Relaxed surfaces of Hf17Ge18 (P21)

Miller indices refer to the conventional cell with roughly a = 10.4 Å, b = 5.3 Å, c = 23.9 Å, beta = 101.9°. A slab's termination, or an adsorbate's site, needn't be the most stable one. Unless it was free, the lattice is the bulk crystal's, which may come from another functional.

A (001) slab (36 Ge and 34 Hf atoms), relaxed in RPBE with the first 48 atoms held:
70
Lattice="5.3822 0 0 0 10.6026 0 0 0 37.0899" pbc="T T F"
Hf 1.974 6.783 10.736
Ge 1.942 9.565 10.699
Hf 0.753 1.492 10.825
Ge 0.838 4.235 10.92
Ge 4.541 3.207 12.746
Ge 3.49 8.523 12.685
Hf 3.406 0.681 12.776
Hf 4.645 5.983 12.821
Hf 1.961 3.817 13.418
Hf 0.71 9.116 13.367
Ge 0.852 1.261 13.539
Ge 1.833 6.581 13.518
Ge 4.506 0.233 15.32
Ge 3.539 5.534 15.343
Hf 4.644 2.993 15.489
Hf 3.418 8.291 15.472
Hf 1.947 0.844 16.044
Hf 0.727 6.147 16.04
Ge 0.84 8.907 16.137
Ge 1.836 3.605 16.171
Ge 3.526 2.551 17.993
Ge 4.523 7.857 17.987
Hf 4.637 0.012 18.095
Hf 3.42 5.315 18.11
Hf 0.722 3.158 18.678
Hf 1.945 8.462 18.672
Ge 1.826 0.616 18.803
Ge 0.845 5.921 18.805
Ge 4.517 4.872 20.625
Ge 3.536 10.17 20.623
Hf 3.413 2.33 20.75
Hf 4.636 7.629 20.756
Hf 0.728 0.174 21.318
Hf 1.946 5.477 21.334
Ge 0.835 2.937 21.436
Ge 1.832 8.234 21.442
Ge 4.527 1.883 23.258
Ge 3.531 7.185 23.291
Hf 4.638 4.644 23.384
Hf 3.418 9.944 23.389
Hf 1.953 2.496 23.939
Hf 0.726 7.8 23.956
Ge 1.815 5.255 24.108
Ge 0.847 10.557 24.085
Ge 3.543 4.228 25.889
Ge 4.524 9.511 25.91
Hf 4.653 1.672 26.011
Hf 3.401 6.975 26.061
Ge 3.342 3.75 7.374
Ge 4.206 8.93 7.492
Hf 3.297 6.378 7.776
Ge 0.704 7.195 8.043
Ge 1.917 1.808 8.165
Hf 0.623 4.299 8.254
Ge 3.654 0.828 9.792
Ge 4.582 6.132 10.107
Hf 4.728 8.876 10.224
Hf 3.416 3.591 10.266
Hf 0.726 4.787 26.64
Hf 1.95 10.091 26.627
Ge 1.915 2.249 26.665
Ge 0.76 7.549 26.686
Hf 3.41 3.987 28.583
Hf 4.647 9.288 28.599
Ge 3.483 1.217 28.919
Ge 4.576 6.515 28.945
Hf 0.715 1.856 29.004
Hf 1.964 7.156 29.024
Ge 0.858 4.54 29.539
Ge 1.819 9.847 29.533

A (001) slab with H added as an adsorbate (36 Ge, 1 H and 34 Hf atoms), relaxed in RPBE with the first 57 atoms held:
71
Lattice="5.3822 0 0 0 10.6026 0 0 0 37.0899" pbc="T T F"
Ge 0.858 4.54 6.301
Ge 1.819 9.847 6.306
Hf 0.715 1.856 6.835
Hf 1.964 7.156 6.816
Ge 3.483 1.217 6.921
Ge 4.576 6.515 6.895
Hf 4.647 9.288 7.241
Hf 3.41 3.987 7.257
Ge 1.915 2.249 9.175
Hf 0.726 4.787 9.199
Ge 0.76 7.549 9.154
Hf 1.95 10.091 9.212
Hf 4.653 1.672 9.829
Hf 3.401 6.975 9.779
Ge 4.524 9.511 9.93
Ge 3.543 4.228 9.951
Ge 1.815 5.255 11.732
Ge 0.847 10.557 11.755
Hf 1.953 2.496 11.901
Hf 0.726 7.8 11.884
Hf 4.638 4.644 12.456
Ge 3.531 7.185 12.549
Hf 3.418 9.944 12.451
Ge 4.527 1.883 12.582
Ge 0.835 2.937 14.404
Ge 1.832 8.234 14.398
Hf 0.728 0.174 14.522
Hf 1.946 5.477 14.506
Hf 3.413 2.33 15.089
Hf 4.636 7.629 15.084
Ge 4.517 4.872 15.214
Ge 3.536 10.17 15.217
Ge 1.826 0.616 17.037
Ge 0.845 5.921 17.035
Hf 0.722 3.158 17.162
Hf 1.945 8.462 17.168
Hf 4.637 0.012 17.745
Hf 3.42 5.315 17.73
Ge 3.526 2.551 17.847
Ge 4.523 7.857 17.853
Ge 1.836 3.605 19.669
Ge 0.84 8.907 19.703
Hf 1.947 0.844 19.796
Hf 0.727 6.147 19.8
Hf 4.644 2.993 20.351
Hf 3.418 8.291 20.367
Ge 4.506 0.233 20.52
Ge 3.539 5.534 20.497
Ge 0.852 1.261 22.301
Ge 1.833 6.581 22.322
Hf 1.961 3.817 22.422
Hf 0.71 9.116 22.473
Hf 4.645 5.983 23.019
Hf 3.406 0.681 23.064
Ge 4.541 3.207 23.094
Ge 3.49 8.523 23.155
Ge 0.838 4.235 24.92
Hf 0.771 1.491 25.051
Hf 1.973 6.789 25.094
Ge 1.909 9.563 25.203
Hf 3.421 3.6 25.577
Hf 4.689 8.855 25.627
Ge 4.583 6.133 25.717
Ge 3.667 0.827 26.043
Hf 0.627 4.274 27.585
Ge 1.974 1.815 27.686
Ge 0.683 7.1 27.843
Hf 3.304 6.43 28.03
Ge 3.346 3.779 28.469
Ge 4.609 9.129 28.549
H 3.296 8.136 29.088

A (001) slab with H added as an adsorbate (36 Ge, 1 H and 34 Hf atoms), relaxed in RPBE with the first 57 atoms held:
71
Lattice="5.3822 0 0 0 10.6026 0 0 0 37.0899" pbc="T T F"
Ge 0.858 4.54 6.301
Ge 1.819 9.847 6.306
Hf 0.715 1.856 6.835
Hf 1.964 7.156 6.816
Ge 3.483 1.217 6.921
Ge 4.576 6.515 6.895
Hf 4.647 9.288 7.241
Hf 3.41 3.987 7.257
Ge 1.915 2.249 9.175
Hf 0.726 4.787 9.199
Ge 0.76 7.549 9.154
Hf 1.95 10.091 9.212
Hf 4.653 1.672 9.829
Hf 3.401 6.975 9.779
Ge 4.524 9.511 9.93
Ge 3.543 4.228 9.951
Ge 1.815 5.255 11.732
Ge 0.847 10.557 11.755
Hf 1.953 2.496 11.901
Hf 0.726 7.8 11.884
Hf 4.638 4.644 12.456
Ge 3.531 7.185 12.549
Hf 3.418 9.944 12.451
Ge 4.527 1.883 12.582
Ge 0.835 2.937 14.404
Ge 1.832 8.234 14.398
Hf 0.728 0.174 14.522
Hf 1.946 5.477 14.506
Hf 3.413 2.33 15.089
Hf 4.636 7.629 15.084
Ge 4.517 4.872 15.214
Ge 3.536 10.17 15.217
Ge 1.826 0.616 17.037
Ge 0.845 5.921 17.035
Hf 0.722 3.158 17.162
Hf 1.945 8.462 17.168
Hf 4.637 0.012 17.745
Hf 3.42 5.315 17.73
Ge 3.526 2.551 17.847
Ge 4.523 7.857 17.853
Ge 1.836 3.605 19.669
Ge 0.84 8.907 19.703
Hf 1.947 0.844 19.796
Hf 0.727 6.147 19.8
Hf 4.644 2.993 20.351
Hf 3.418 8.291 20.367
Ge 4.506 0.233 20.52
Ge 3.539 5.534 20.497
Ge 0.852 1.261 22.301
Ge 1.833 6.581 22.322
Hf 1.961 3.817 22.422
Hf 0.71 9.116 22.473
Hf 4.645 5.983 23.019
Hf 3.406 0.681 23.064
Ge 4.541 3.207 23.094
Ge 3.49 8.523 23.155
Ge 0.838 4.235 24.92
Hf 0.777 1.489 25.046
Hf 1.969 6.78 25.087
Ge 1.931 9.566 25.159
Hf 3.418 3.597 25.58
Hf 4.714 8.88 25.607
Ge 4.568 6.15 25.745
Ge 3.69 0.834 26.067
Hf 0.611 4.273 27.585
Ge 1.951 1.805 27.674
Ge 0.675 7.139 27.789
Hf 3.242 6.347 28.058
Ge 4.137 8.854 28.365
Ge 3.348 3.712 28.488
H 4.874 9.862 29.304

A (001) slab with H added as an adsorbate (36 Ge, 1 H and 34 Hf atoms), relaxed in RPBE with the first 57 atoms held:
71
Lattice="5.3822 0 0 0 10.6026 0 0 0 37.0899" pbc="T T F"
Ge 0.858 4.54 6.301
Ge 1.819 9.847 6.306
Hf 0.715 1.856 6.835
Hf 1.964 7.156 6.816
Ge 3.483 1.217 6.921
Ge 4.576 6.515 6.895
Hf 4.647 9.288 7.241
Hf 3.41 3.987 7.257
Ge 1.915 2.249 9.175
Hf 0.726 4.787 9.199
Ge 0.76 7.549 9.154
Hf 1.95 10.091 9.212
Hf 4.653 1.672 9.829
Hf 3.401 6.975 9.779
Ge 4.524 9.511 9.93
Ge 3.543 4.228 9.951
Ge 1.815 5.255 11.732
Ge 0.847 10.557 11.755
Hf 1.953 2.496 11.901
Hf 0.726 7.8 11.884
Hf 4.638 4.644 12.456
Ge 3.531 7.185 12.549
Hf 3.418 9.944 12.451
Ge 4.527 1.883 12.582
Ge 0.835 2.937 14.404
Ge 1.832 8.234 14.398
Hf 0.728 0.174 14.522
Hf 1.946 5.477 14.506
Hf 3.413 2.33 15.089
Hf 4.636 7.629 15.084
Ge 4.517 4.872 15.214
Ge 3.536 10.17 15.217
Ge 1.826 0.616 17.037
Ge 0.845 5.921 17.035
Hf 0.722 3.158 17.162
Hf 1.945 8.462 17.168
Hf 4.637 0.012 17.745
Hf 3.42 5.315 17.73
Ge 3.526 2.551 17.847
Ge 4.523 7.857 17.853
Ge 1.836 3.605 19.669
Ge 0.84 8.907 19.703
Hf 1.947 0.844 19.796
Hf 0.727 6.147 19.8
Hf 4.644 2.993 20.351
Hf 3.418 8.291 20.367
Ge 4.506 0.233 20.52
Ge 3.539 5.534 20.497
Ge 0.852 1.261 22.301
Ge 1.833 6.581 22.322
Hf 1.961 3.817 22.422
Hf 0.71 9.116 22.473
Hf 4.645 5.983 23.019
Hf 3.406 0.681 23.064
Ge 4.541 3.207 23.094
Ge 3.49 8.523 23.155
Ge 0.838 4.235 24.92
Hf 0.771 1.531 25.053
Hf 1.95 6.781 25.092
Ge 1.817 9.592 25.051
Hf 3.41 3.599 25.575
Ge 4.557 6.113 25.749
Hf 4.618 8.852 25.707
Ge 3.7 0.865 26.038
Hf 0.661 4.255 27.581
Ge 2.204 9.11 27.594
Ge 1.971 1.793 27.702
Ge 0.538 7.092 27.794
Hf 3.215 6.464 28.155
Ge 3.38 3.763 28.461
H 3.21 7.379 29.788

A (001) slab with N added as an adsorbate (36 Ge, 34 Hf and 1 N atoms), relaxed in RPBE with the first 57 atoms held:
71
Lattice="5.3822 0 0 0 10.6026 0 0 0 37.0899" pbc="T T F"
Ge 0.858 4.54 6.301
Ge 1.819 9.847 6.306
Hf 0.715 1.856 6.835
Hf 1.964 7.156 6.816
Ge 3.483 1.217 6.921
Ge 4.576 6.515 6.895
Hf 4.647 9.288 7.241
Hf 3.41 3.987 7.257
Ge 1.915 2.249 9.175
Hf 0.726 4.787 9.199
Ge 0.76 7.549 9.154
Hf 1.95 10.091 9.212
Hf 4.653 1.672 9.829
Hf 3.401 6.975 9.779
Ge 4.524 9.511 9.93
Ge 3.543 4.228 9.951
Ge 1.815 5.255 11.732
Ge 0.847 10.557 11.755
Hf 1.953 2.496 11.901
Hf 0.726 7.8 11.884
Hf 4.638 4.644 12.456
Ge 3.531 7.185 12.549
Hf 3.418 9.944 12.451
Ge 4.527 1.883 12.582
Ge 0.835 2.937 14.404
Ge 1.832 8.234 14.398
Hf 0.728 0.174 14.522
Hf 1.946 5.477 14.506
Hf 3.413 2.33 15.089
Hf 4.636 7.629 15.084
Ge 4.517 4.872 15.214
Ge 3.536 10.17 15.217
Ge 1.826 0.616 17.037
Ge 0.845 5.921 17.035
Hf 0.722 3.158 17.162
Hf 1.945 8.462 17.168
Hf 4.637 0.012 17.745
Hf 3.42 5.315 17.73
Ge 3.526 2.551 17.847
Ge 4.523 7.857 17.853
Ge 1.836 3.605 19.669
Ge 0.84 8.907 19.703
Hf 1.947 0.844 19.796
Hf 0.727 6.147 19.8
Hf 4.644 2.993 20.351
Hf 3.418 8.291 20.367
Ge 4.506 0.233 20.52
Ge 3.539 5.534 20.497
Ge 0.852 1.261 22.301
Ge 1.833 6.581 22.322
Hf 1.961 3.817 22.422
Hf 0.71 9.116 22.473
Hf 4.645 5.983 23.019
Hf 3.406 0.681 23.064
Ge 4.541 3.207 23.094
Ge 3.49 8.523 23.155
Ge 0.838 4.235 24.92
Hf 0.789 1.496 25.045
Hf 1.987 6.771 25.082
Ge 1.954 9.556 25.165
Hf 3.414 3.593 25.55
Hf 4.738 8.882 25.582
Ge 4.584 6.125 25.768
Ge 3.683 0.858 26.018
Ge 1.945 1.725 27.678
Hf 0.804 4.367 27.721
Ge 0.74 7.338 27.652
Hf 3.312 6.315 28.195
Ge 4.165 8.961 28.288
Ge 3.613 3.419 28.566
N 2.254 4.835 29.067

A (001) slab with N added as an adsorbate (36 Ge, 34 Hf and 1 N atoms), relaxed in RPBE with the first 58 atoms held:
71
Lattice="5.3822 0 0 0 10.6026 0 0 0 37.0899" pbc="T T F"
Ge 3.342 3.75 6.124
Ge 4.206 8.93 6.242
Hf 3.297 6.378 6.526
Ge 0.704 7.195 6.793
Ge 1.917 1.808 6.915
Hf 0.623 4.299 7.004
Ge 3.654 0.828 8.542
Ge 4.582 6.132 8.857
Hf 3.416 3.591 9.016
Hf 4.728 8.876 8.974
Ge 1.942 9.565 9.449
Hf 1.974 6.783 9.486
Hf 0.753 1.492 9.575
Ge 0.838 4.235 9.67
Ge 3.49 8.523 11.435
Hf 3.406 0.681 11.526
Ge 4.541 3.207 11.496
Hf 4.645 5.983 11.571
Hf 0.71 9.116 12.117
Hf 1.961 3.817 12.168
Ge 0.852 1.261 12.289
Ge 1.833 6.581 12.268
Ge 4.506 0.233 14.07
Ge 3.539 5.534 14.093
Hf 4.644 2.993 14.239
Hf 3.418 8.291 14.222
Hf 1.947 0.844 14.794
Hf 0.727 6.147 14.79
Ge 1.836 3.605 14.921
Ge 0.84 8.907 14.887
Ge 3.526 2.551 16.743
Ge 4.523 7.857 16.737
Hf 4.637 0.012 16.845
Hf 3.42 5.315 16.86
Hf 0.722 3.158 17.428
Hf 1.945 8.462 17.422
Ge 1.826 0.616 17.553
Ge 0.845 5.921 17.555
Ge 4.517 4.872 19.375
Ge 3.536 10.17 19.373
Hf 3.413 2.33 19.5
Hf 4.636 7.629 19.506
Hf 0.728 0.174 20.068
Hf 1.946 5.477 20.084
Ge 0.835 2.937 20.186
Ge 1.832 8.234 20.192
Ge 4.527 1.883 22.008
Ge 3.531 7.185 22.041
Hf 4.638 4.644 22.134
Hf 3.418 9.944 22.139
Hf 1.953 2.496 22.689
Hf 0.726 7.8 22.706
Ge 0.847 10.557 22.835
Ge 1.815 5.255 22.858
Ge 3.543 4.228 24.639
Ge 4.524 9.511 24.66
Hf 4.653 1.672 24.761
Hf 3.401 6.975 24.811
Ge 1.911 2.249 25.412
Hf 0.739 4.792 25.384
Ge 0.783 7.558 25.445
Hf 1.944 10.098 25.371
Hf 3.414 3.992 27.318
Ge 4.649 6.425 27.511
Hf 4.505 9.242 27.456
Ge 3.478 1.261 27.58
Hf 0.7 1.912 27.769
Hf 1.999 7.23 27.871
Ge 0.898 4.543 28.342
Ge 1.587 10.007 28.461
N 3.019 8.74 28.823

A (001) slab (36 Ge and 34 Hf atoms), relaxed in RPBE with the first 57 atoms held:
70
Lattice="5.3822 0 0 0 10.6026 0 0 0 37.0899" pbc="T T F"
Ge 0.858 4.54 6.301
Ge 1.819 9.847 6.306
Hf 0.715 1.856 6.835
Hf 1.964 7.156 6.816
Ge 3.483 1.217 6.921
Ge 4.576 6.515 6.895
Hf 4.647 9.288 7.241
Hf 3.41 3.987 7.257
Ge 1.915 2.249 9.175
Hf 0.726 4.787 9.199
Ge 0.76 7.549 9.154
Hf 1.95 10.091 9.212
Hf 4.653 1.672 9.829
Hf 3.401 6.975 9.779
Ge 4.524 9.511 9.93
Ge 3.543 4.228 9.951
Ge 1.815 5.255 11.732
Ge 0.847 10.557 11.755
Hf 1.953 2.496 11.901
Hf 0.726 7.8 11.884
Hf 4.638 4.644 12.456
Ge 3.531 7.185 12.549
Hf 3.418 9.944 12.451
Ge 4.527 1.883 12.582
Ge 0.835 2.937 14.404
Ge 1.832 8.234 14.398
Hf 0.728 0.174 14.522
Hf 1.946 5.477 14.506
Hf 3.413 2.33 15.089
Hf 4.636 7.629 15.084
Ge 4.517 4.872 15.214
Ge 3.536 10.17 15.217
Ge 1.826 0.616 17.037
Ge 0.845 5.921 17.035
Hf 0.722 3.158 17.162
Hf 1.945 8.462 17.168
Hf 4.637 0.012 17.745
Hf 3.42 5.315 17.73
Ge 3.526 2.551 17.847
Ge 4.523 7.857 17.853
Ge 1.836 3.605 19.669
Ge 0.84 8.907 19.703
Hf 1.947 0.844 19.796
Hf 0.727 6.147 19.8
Hf 4.644 2.993 20.351
Hf 3.418 8.291 20.367
Ge 4.506 0.233 20.52
Ge 3.539 5.534 20.497
Ge 0.852 1.261 22.301
Ge 1.833 6.581 22.322
Hf 1.961 3.817 22.422
Hf 0.71 9.116 22.473
Hf 4.645 5.983 23.019
Hf 3.406 0.681 23.064
Ge 4.541 3.207 23.094
Ge 3.49 8.523 23.155
Ge 0.838 4.235 24.92
Hf 0.778 1.489 25.045
Hf 1.976 6.775 25.09
Ge 1.939 9.563 25.181
Hf 3.419 3.598 25.575
Hf 4.725 8.881 25.619
Ge 4.587 6.138 25.729
Ge 3.663 0.838 26.051
Hf 0.628 4.31 27.587
Ge 1.939 1.821 27.699
Ge 0.699 7.206 27.791
Hf 3.299 6.41 28.054
Ge 4.22 8.956 28.356
Ge 3.346 3.78 28.466
